Relaxed structures: Fm-3m KF(100) on F-43m SiGe(110)

3 cells of KF(100) on 2 of SiGe(110), with [011] along [1-10]; the film is strained by +4.8% and −1.2% in the plane and −0.5% along its normal. The learned potential PET-MAD placed the film on the substrate, for up to three pairs of terminations. DFT then relaxed up to 6 Å on each side of the interface, with the rest of the substrate held and the rest of the film rigid, and the same atoms of each slab alone.

The interface (21 F, 24 Ge, 4 H, 21 K and 24 Si atoms), relaxed in r2SCAN+rVV10:
94
Lattice="3.9106 0 0 0 11.061 0 0 0 56" pbc="T T F"
H 0.014 0.519 7.21
H 1.962 3.64 7.18
H 0.014 6.05 7.21
H 1.962 9.171 7.18
Si 0.007 1.399 8.417
Ge 1.963 2.748 8.433
Si 0.007 6.929 8.417
Ge 1.963 8.278 8.433
Ge 0.007 0.002 10.352
Si 1.961 4.153 10.352
Ge 0.007 5.533 10.352
Si 1.961 9.684 10.352
Si 0.003 1.384 12.305
Ge 1.959 2.766 12.307
Si 0.003 6.914 12.305
Ge 1.959 8.297 12.307
Ge 0 0 14.261
Si 1.955 4.148 14.261
Ge 0 5.53 14.261
Si 1.955 9.678 14.261
Si 0 1.383 16.216
Ge 1.955 2.765 16.216
Si 0 6.913 16.216
Ge 1.955 8.296 16.216
Ge 0 0 18.172
Si 1.955 4.148 18.172
Ge 0 5.53 18.172
Si 1.955 9.678 18.172
Si 0 1.383 20.127
Ge 1.955 2.765 20.127
Si 0 6.913 20.127
Ge 1.955 8.296 20.127
Ge 0 0 22.082
Si 1.955 4.148 22.082
Ge 0 5.53 22.082
Si 1.955 9.678 22.082
Si 0 1.383 24.038
Ge 1.955 2.765 24.038
Si 0 6.913 24.038
Ge 1.955 8.296 24.038
Ge 3.895 5.501 25.941
Si 1.958 4.14 25.957
Ge 0.032 0.057 26.062
Si 1.949 9.671 26.072
Si 0.183 1.539 27.998
Ge 2.186 2.966 28.029
Si 3.636 6.642 28.015
Ge 1.734 8.064 28.003
Si 1.869 10.005 29.297
Si 2.816 4.841 29.538
Ge 3.847 0.124 29.958
Ge 0.831 5.813 30.656
F 1.08 5.066 32.572
K 3.002 3.135 32.784
K 2.893 7.288 32.985
K 2.915 10.755 33.136
F 1.03 1.517 33.206
F 0.956 8.923 33.214
F 2.96 3.407 35.575
K 1.001 5.173 35.589
F 2.948 6.993 35.596
K 0.998 1.534 35.71
K 0.987 8.899 35.733
F 2.948 10.727 35.731
F 0.995 1.516 38.297
K 2.951 3.36 38.297
F 0.995 5.203 38.297
K 2.951 7.046 38.297
F 0.995 8.89 38.297
K 2.951 10.733 38.297
K 0.995 1.516 40.923
F 2.951 3.36 40.923
K 0.995 5.203 40.923
F 2.951 7.046 40.923
K 0.995 8.89 40.923
F 2.951 10.733 40.923
F 0.995 1.516 43.549
K 2.951 3.36 43.549
F 0.995 5.203 43.549
K 2.951 7.046 43.549
F 0.995 8.89 43.549
K 2.951 10.733 43.549
K 1.005 1.524 46.178
F 2.95 3.363 46.191
K 1.005 5.211 46.178
F 2.95 7.05 46.191
K 1.005 8.898 46.178
F 2.95 10.737 46.191
F 0.996 1.514 48.784
K 2.951 3.359 48.806
F 0.996 5.202 48.784
K 2.951 7.046 48.806
F 0.996 8.889 48.784
K 2.951 10.733 48.806

The strained slab of Fm-3m KF(100) alone (21 F and 21 K atoms), relaxed in r2SCAN+rVV10:
42
Lattice="3.9106 0 0 0 11.061 0 0 0 28.8" pbc="T T F"
F 0.989 1.524 6.536
K 2.944 3.368 6.517
F 0.989 5.211 6.536
K 2.944 7.054 6.517
F 0.989 8.898 6.536
K 2.944 10.742 6.517
K 0.989 1.524 9.149
F 2.944 3.368 9.139
K 0.989 5.211 9.149
F 2.944 7.055 9.139
K 0.989 8.898 9.149
F 2.944 10.742 9.139
F 0.989 1.524 11.774
K 2.945 3.367 11.774
F 0.989 5.211 11.774
K 2.945 7.054 11.774
F 0.989 8.898 11.774
K 2.945 10.741 11.774
K 0.989 1.524 14.4
F 2.945 3.367 14.4
K 0.989 5.211 14.4
F 2.945 7.054 14.4
K 0.989 8.898 14.4
F 2.945 10.741 14.4
F 0.989 1.524 17.026
K 2.945 3.367 17.026
F 0.989 5.211 17.026
K 2.945 7.054 17.026
F 0.989 8.898 17.026
K 2.945 10.741 17.026
K 0.999 1.532 19.655
F 2.944 3.371 19.668
K 0.999 5.219 19.655
F 2.944 7.058 19.668
K 0.999 8.906 19.655
F 2.944 10.745 19.668
F 0.99 1.522 22.261
K 2.945 3.367 22.283
F 0.99 5.209 22.261
K 2.945 7.054 22.283
F 0.99 8.896 22.261
K 2.945 10.741 22.283
